Relaxed structures: P63/mmc Nb2AlC(0001) on I-42d CaGeN2(101)

6 cells of Nb2AlC(0001) on 2 of CaGeN2(101), with [1-100] along [010]; the film is strained by +1.3% and −4.0% in the plane and +1.3% along its normal. The learned potential PET-MAD placed the film on the substrate, for up to three pairs of terminations. DFT then relaxed up to 6 Å on each side of the interface, with the rest of the substrate held and the rest of the film rigid, and the same atoms of each slab alone.

The interface (12 Al, 12 C, 20 Ca, 20 Ge, 40 N and 24 Nb atoms), relaxed in r2SCAN+rVV10:
128
Lattice="2.8293 4.6408 0 -7.6122 4.6408 0 0 0 48" pbc="T T F"
N -3.811 7.662 6.668
Ca -1.701 7.029 6.82
Ca -5.708 6.604 7.166
N 0.769 4.032 8.129
N -4.566 4.296 8.117
Ge -3.563 8.45 8.279
Ge -0.967 3.921 8.532
N -1.904 5.426 8.721
N -7.094 5.37 8.98
N -1.768 2.534 9.325
Ge -3.708 5.375 9.316
Ge 1.545 5.361 9.265
N -4.043 7.179 9.602
Ca -1.131 7.015 10.274
Ca 1.332 2.42 10.409
N 0.833 4.768 10.907
N -4.175 4.627 10.964
Ca -6.458 3.982 11.458
Ca -1.382 3.974 11.519
N 0.273 1.425 12.346
N -2.119 6.066 12.346
Ge -1.516 0.924 12.544
Ge -3.907 5.565 12.544
N -2.338 2.513 13.082
N -4.729 7.153 13.082
Ge -4.126 2.516 13.621
Ge 1.095 2.516 13.621
N -4.5 4.335 13.818
N 0.721 4.335 13.818
Ca -6.737 4.107 14.698
Ca -1.516 4.107 14.698
N 0.502 1.789 15.237
N -1.89 6.43 15.237
Ca -1.735 1.058 15.775
Ca -4.126 5.698 15.775
N -2.557 3.15 16.655
N -4.948 7.791 16.655
Ge -4.345 2.649 16.852
Ge 0.876 2.649 16.852
N -5.167 4.237 17.391
N 0.054 4.237 17.391
Ge -6.956 4.24 17.929
Ge -1.735 4.24 17.929
N 0.283 1.419 18.127
N -2.109 6.06 18.127
Ca -1.954 1.191 19.006
Ca -4.345 5.832 19.006
N -2.328 3.514 19.545
N -4.719 8.155 19.545
Ca -4.564 2.782 20.084
Ca 0.657 2.783 20.084
N -5.386 4.875 20.963
N -0.165 4.875 20.963
Ge -7.174 4.374 21.16
Ge -1.954 4.374 21.16
N -0.384 1.322 21.699
N -2.776 5.962 21.699
Ge -2.173 1.325 22.238
Ge -4.564 5.965 22.238
N -2.546 3.144 22.435
N -4.938 7.785 22.435
Ca -4.739 2.968 23.396
Ca 0.495 2.923 23.51
N 0.14 5.225 23.88
N -5.121 5.268 23.885
Ca -2.211 4.649 24.127
Ca -7.487 4.634 24.171
Ge -2.396 1.493 25.512
N -0.586 1.936 25.473
N -3.277 3.124 25.505
Ge -4.827 6.179 25.52
N -2.983 6.562 25.483
N 1.897 3.128 25.689
Ge -4.843 3.168 26.472
Ge 0.317 3.046 26.818
N -5.366 4.914 26.795
N -0.118 4.915 26.882
Ca -0.127 0.18 27.077
Ca -2.494 4.772 27.063
N -4.312 2.883 28.253
Nb -0.001 4.824 29.36
Nb -5.221 4.851 29.389
Nb -0.169 1.849 29.605
Nb -2.768 3.29 29.666
Nb -2.561 6.444 29.661
Nb -5.149 7.941 29.671
C -0.953 3.356 30.829
C -3.554 4.834 30.841
C 1.701 4.9 30.795
C -6.055 6.397 30.811
C -0.817 6.368 30.83
C -3.365 8 30.809
Nb -1.911 1.784 32.096
Nb -4.462 3.345 32.11
Nb 0.773 3.349 32.092
Nb -6.979 4.885 32.064
Nb -1.755 4.884 32.086
Nb -4.314 6.409 32.095
Al -0.148 1.825 34.352
Al -2.685 3.372 34.352
Al -5.222 4.919 34.352
Al -0.002 4.919 34.352
Al -2.539 6.466 34.352
Al -5.076 8.013 34.352
Nb -1.898 1.815 36.608
Nb -4.436 3.361 36.608
Nb 0.785 3.361 36.608
Nb -6.973 4.908 36.608
Nb -1.752 4.908 36.608
Nb -4.29 6.455 36.608
C -0.961 3.354 37.878
C -3.498 4.901 37.878
C 1.722 4.901 37.878
C -6.036 6.448 37.878
C -0.815 6.448 37.878
C -3.352 7.995 37.878
Nb -0.168 1.798 39.132
Nb -2.706 3.345 39.132
Nb -5.243 4.891 39.132
Nb -0.022 4.891 39.132
Nb -2.56 6.438 39.132
Nb -5.097 7.985 39.132
Al -1.918 1.771 41.375
Al -4.456 3.318 41.375
Al 0.765 3.318 41.375
Al -6.993 4.865 41.375
Al -1.772 4.865 41.375
Al -4.309 6.412 41.375

The strained slab of P63/mmc Nb2AlC(0001) alone (12 Al, 12 C and 24 Nb atoms), relaxed in r2SCAN+rVV10:
48
Lattice="2.8293 4.6408 0 -7.6122 4.6408 0 0 0 25.6" pbc="T T F"
Nb -0.171 1.742 6.891
Nb -2.708 3.289 6.891
Nb -5.246 4.836 6.891
Nb -0.025 4.836 6.891
Nb -2.562 6.383 6.891
Nb -5.1 7.93 6.891
C -0.969 3.287 8.106
C -3.507 4.834 8.106
C 1.714 4.834 8.106
C -6.044 6.381 8.106
C -0.823 6.381 8.106
C -3.361 7.928 8.106
Nb -1.911 1.742 9.386
Nb -4.448 3.289 9.386
Nb 0.772 3.289 9.386
Nb -6.986 4.836 9.386
Nb -1.765 4.836 9.386
Nb -4.302 6.383 9.386
Al -0.141 1.789 11.654
Al -2.678 3.336 11.654
Al -5.215 4.883 11.654
Al 0.005 4.883 11.654
Al -2.532 6.43 11.654
Al -5.07 7.977 11.654
Nb -1.891 1.779 13.91
Nb -4.429 3.326 13.91
Nb 0.792 3.326 13.91
Nb -6.966 4.873 13.91
Nb -1.745 4.873 13.91
Nb -4.283 6.42 13.91
C -0.954 3.318 15.18
C -3.491 4.865 15.18
C 1.729 4.865 15.18
C -6.029 6.412 15.18
C -0.808 6.412 15.18
C -3.345 7.959 15.18
Nb -0.161 1.762 16.434
Nb -2.699 3.309 16.434
Nb -5.236 4.856 16.434
Nb -0.015 4.856 16.434
Nb -2.553 6.403 16.434
Nb -5.09 7.95 16.434
Al -1.911 1.736 18.677
Al -4.449 3.283 18.677
Al 0.772 3.283 18.677
Al -6.986 4.83 18.677
Al -1.765 4.83 18.677
Al -4.303 6.377 18.677

The interface (12 Al, 12 C, 20 Ca, 20 Ge, 40 N and 24 Nb atoms), relaxed in r2SCAN+rVV10:
128
Lattice="2.8293 4.6408 0 -7.6122 4.6408 0 0 0 48" pbc="T T F"
Ca -2.931 5.706 6.614
N -3.939 7.614 6.683
Ca -5.97 6.764 7.204
N -4.592 4.623 7.97
N 0.731 4.057 8.225
Ge -3.473 8.477 8.198
Ge -0.987 3.895 8.661
N -1.95 5.381 8.803
N -7.101 5.384 8.951
Ge 1.564 5.356 9.347
Ge -3.76 5.457 9.392
N -1.736 2.525 9.52
N -3.878 7.282 9.654
Ca -1.195 7.051 10.247
Ca 1.387 2.386 10.459
N -4.269 4.69 10.991
N 0.894 4.707 10.985
Ca -6.487 3.998 11.526
Ca -1.325 3.96 11.609
N 0.273 1.425 12.401
N -2.119 6.066 12.401
Ge -1.516 0.924 12.598
Ge -3.907 5.565 12.598
N -2.338 2.513 13.137
N -4.729 7.153 13.137
Ge -4.126 2.516 13.675
Ge 1.095 2.516 13.675
N -4.5 4.335 13.873
N 0.721 4.335 13.873
Ca -6.737 4.107 14.753
Ca -1.516 4.107 14.753
N 0.502 1.789 15.291
N -1.89 6.43 15.291
Ca -1.735 1.058 15.83
Ca -4.126 5.698 15.83
N -2.557 3.15 16.709
N -4.948 7.791 16.709
Ge -4.345 2.649 16.907
Ge 0.876 2.649 16.907
N -5.167 4.237 17.445
N 0.054 4.237 17.445
Ge -6.956 4.24 17.984
Ge -1.735 4.24 17.984
N 0.283 1.419 18.181
N -2.109 6.06 18.181
Ca -1.954 1.191 19.061
Ca -4.345 5.832 19.061
N -2.328 3.514 19.599
N -4.719 8.155 19.599
Ca -4.564 2.782 20.138
Ca 0.657 2.783 20.138
N -5.386 4.875 21.018
N -0.165 4.875 21.018
Ge -7.174 4.374 21.215
Ge -1.954 4.374 21.215
N -0.384 1.322 21.754
N -2.776 5.962 21.754
Ge -2.173 1.325 22.292
Ge -4.564 5.965 22.292
N -2.546 3.144 22.49
N -4.938 7.785 22.49
Ca -4.74 2.97 23.45
Ca 0.496 2.923 23.563
N 0.143 5.225 23.936
N -5.122 5.269 23.94
Ca -7.489 4.637 24.222
Ca -2.209 4.651 24.18
N -0.584 1.938 25.528
N -2.981 6.563 25.538
Ge -2.394 1.494 25.567
N -3.275 3.125 25.558
Ge -4.825 6.18 25.574
N 1.9 3.13 25.744
Ge -4.841 3.169 26.526
Ge 0.319 3.048 26.872
N -5.361 4.916 26.852
N -0.114 4.917 26.938
Ca -0.123 0.181 27.13
Ca -2.491 4.772 27.116
N -4.308 2.885 28.307
Nb 0.003 4.826 29.412
Nb -5.217 4.852 29.443
Nb -0.164 1.85 29.659
Nb -2.764 3.292 29.72
Nb -2.556 6.446 29.715
Nb -5.145 7.943 29.725
C 1.705 4.902 30.849
C -0.949 3.358 30.883
C -3.549 4.836 30.895
C -6.05 6.399 30.864
C -0.813 6.37 30.884
C -3.361 8.002 30.863
Nb 0.778 3.351 32.145
Nb -6.974 4.887 32.117
Nb -1.75 4.886 32.14
Nb -4.309 6.411 32.148
Nb -1.906 1.785 32.15
Nb -4.457 3.346 32.163
Al -0.143 1.827 34.406
Al -2.68 3.374 34.406
Al -5.218 4.921 34.406
Al 0.003 4.921 34.406
Al -2.535 6.468 34.406
Al -5.072 8.015 34.406
Nb -1.894 1.816 36.661
Nb -4.431 3.363 36.661
Nb 0.79 3.363 36.661
Nb -6.969 4.91 36.661
Nb -1.748 4.91 36.661
Nb -4.285 6.457 36.661
C -0.957 3.356 37.932
C -3.494 4.903 37.932
C 1.727 4.903 37.932
C -6.031 6.45 37.932
C -0.811 6.45 37.932
C -3.348 7.997 37.932
Nb -0.164 1.8 39.186
Nb -2.701 3.346 39.186
Nb -5.239 4.893 39.186
Nb -0.018 4.893 39.186
Nb -2.555 6.44 39.186
Nb -5.093 7.987 39.186
Al -1.914 1.773 41.429
Al -4.451 3.32 41.429
Al 0.77 3.32 41.429
Al -6.989 4.867 41.429
Al -1.768 4.867 41.429
Al -4.305 6.414 41.429

The interface (12 Al, 12 C, 20 Ca, 20 Ge, 40 N and 24 Nb atoms), relaxed in r2SCAN+rVV10:
128
Lattice="2.8293 4.6408 0 -7.6122 4.6408 0 0 0 48" pbc="T T F"
N -3.811 7.662 6.926
Ca -1.701 7.029 7.079
Ca -5.708 6.604 7.424
N 0.769 4.032 8.387
N -4.566 4.296 8.376
Ge -3.563 8.45 8.537
Ge -0.967 3.921 8.79
N -1.904 5.426 8.979
N -7.094 5.37 9.239
Ge 1.545 5.361 9.524
N -1.768 2.534 9.583
Ge -3.708 5.375 9.575
N -4.043 7.179 9.861
Ca -1.131 7.015 10.533
Ca 1.332 2.42 10.667
N -4.175 4.627 11.222
N 0.833 4.768 11.165
Ca -6.458 3.982 11.716
Ca -1.382 3.974 11.778
N 0.273 1.425 12.605
N -2.119 6.066 12.605
Ge -1.516 0.924 12.802
Ge -3.907 5.565 12.802
N -2.338 2.513 13.341
N -4.729 7.153 13.341
Ge -4.126 2.516 13.879
Ge 1.095 2.516 13.879
N -4.5 4.335 14.077
N 0.721 4.335 14.077
Ca -6.737 4.107 14.956
Ca -1.516 4.107 14.956
N 0.502 1.789 15.495
N -1.89 6.43 15.495
Ca -1.735 1.058 16.033
Ca -4.126 5.698 16.033
N -2.557 3.15 16.913
N -4.948 7.791 16.913
Ge -4.345 2.649 17.11
Ge 0.876 2.649 17.11
N -5.167 4.237 17.649
N 0.054 4.237 17.649
Ge -6.956 4.24 18.188
Ge -1.735 4.24 18.188
N 0.283 1.419 18.385
N -2.109 6.06 18.385
Ca -1.954 1.191 19.265
Ca -4.345 5.832 19.265
N -2.328 3.514 19.803
N -4.719 8.155 19.803
Ca -4.564 2.782 20.342
Ca 0.657 2.783 20.342
N -5.386 4.875 21.221
N -0.165 4.875 21.221
Ge -7.174 4.374 21.419
Ge -1.954 4.374 21.419
N -0.384 1.322 21.957
N -2.776 5.962 21.957
Ge -2.173 1.325 22.496
Ge -4.564 5.965 22.496
N -2.546 3.144 22.693
N -4.938 7.785 22.693
Ca -4.772 2.999 23.552
Ca 0.508 2.949 23.733
N -5.152 5.266 24.142
N 0.151 5.256 24.178
Ca -7.476 4.658 24.425
Ca -2.21 4.656 24.419
N -2.985 6.659 25.459
N -0.526 1.944 25.725
Ge -4.776 6.236 25.711
Ge -2.35 1.551 25.798
N -3.225 3.172 25.896
N -5.637 7.844 25.888
Ge -4.919 3.177 26.597
Ge 0.416 3.072 26.964
N -5.217 4.982 27.112
N -0.004 4.943 27.211
Ca -0.116 0.27 27.527
Ca -2.452 4.848 27.531
N -2.358 7.053 28.212
Al -5.115 4.982 29.276
Al 0.182 5.029 29.257
Al -1.363 2.661 29.43
Al 1.273 2.663 29.41
Al -3.913 2.717 29.544
Al -3.674 7.251 29.53
Nb -0.197 0.306 31.274
Nb -2.665 4.901 31.419
Nb -2.727 1.815 31.7
Nb -5.29 3.429 31.747
Nb -0.057 3.433 31.655
Nb -5.111 6.487 31.692
C -0.958 1.845 32.839
C 1.709 3.446 32.837
C -3.506 3.43 32.89
C -6.116 4.986 32.871
C -0.89 4.954 32.877
C -3.371 6.478 32.9
Nb 0.752 1.894 34.128
Nb -1.776 3.442 34.129
Nb 0.932 4.983 34.113
Nb -1.632 6.516 34.146
Nb -4.187 8.093 34.131
Nb -4.306 4.984 34.155
Al -0.167 0.373 36.393
Al -2.704 1.92 36.393
Al -5.242 3.467 36.393
Al -0.021 3.467 36.393
Al -2.558 5.014 36.393
Al -5.096 6.561 36.393
Nb 0.767 1.9 38.645
Nb -1.771 3.447 38.645
Nb -4.308 4.994 38.645
Nb 0.913 4.994 38.645
Nb -1.625 6.541 38.645
Nb -4.162 8.088 38.645
C -0.983 1.885 39.939
C -3.521 3.432 39.939
C 1.7 3.432 39.939
C -6.058 4.979 39.939
C -0.837 4.979 39.939
C -3.375 6.526 39.939
Nb -0.193 0.323 41.122
Nb -2.731 1.87 41.122
Nb -5.268 3.417 41.122
Nb -0.047 3.417 41.122
Nb -2.585 4.964 41.122
Nb -5.122 6.511 41.122

The strained slab of P63/mmc Nb2AlC(0001) alone (12 Al, 12 C and 24 Nb atoms), relaxed in r2SCAN+rVV10:
48
Lattice="2.8293 4.6408 0 -7.6122 4.6408 0 0 0 25.6" pbc="T T F"
Al 0.784 1.855 6.913
Al -1.754 3.402 6.913
Al 0.931 4.949 6.913
Al -4.29 4.95 6.913
Al -1.607 6.496 6.913
Al -4.145 8.043 6.913
Nb -0.153 0.322 9.164
Nb -2.691 1.869 9.164
Nb -5.228 3.416 9.163
Nb -0.007 3.416 9.163
Nb -2.545 4.963 9.164
Nb -5.082 6.51 9.164
C -0.937 1.891 10.425
C -3.474 3.438 10.425
C 1.746 3.438 10.425
C -6.012 4.985 10.425
C -0.791 4.985 10.425
C -3.328 6.532 10.425
Nb 0.816 1.912 11.685
Nb -1.721 3.459 11.685
Nb -4.259 5.006 11.685
Nb 0.962 5.006 11.685
Nb -1.575 6.553 11.685
Nb -4.113 8.1 11.685
Al -0.116 0.386 13.946
Al -2.654 1.933 13.946
Al -5.191 3.48 13.946
Al 0.03 3.48 13.946
Al -2.508 5.026 13.946
Al -5.045 6.573 13.946
Nb 0.817 1.913 16.198
Nb -1.72 3.46 16.198
Nb -4.257 5.007 16.198
Nb 0.963 5.007 16.198
Nb -1.574 6.553 16.198
Nb -4.112 8.1 16.198
C -0.933 1.897 17.492
C -3.47 3.444 17.492
C 1.751 3.444 17.492
C -6.008 4.991 17.492
C -0.787 4.991 17.492
C -3.324 6.538 17.492
Nb -0.143 0.336 18.675
Nb -2.68 1.883 18.675
Nb -5.217 3.43 18.675
Nb 0.003 3.43 18.675
Nb -2.534 4.976 18.675
Nb -5.072 6.523 18.675
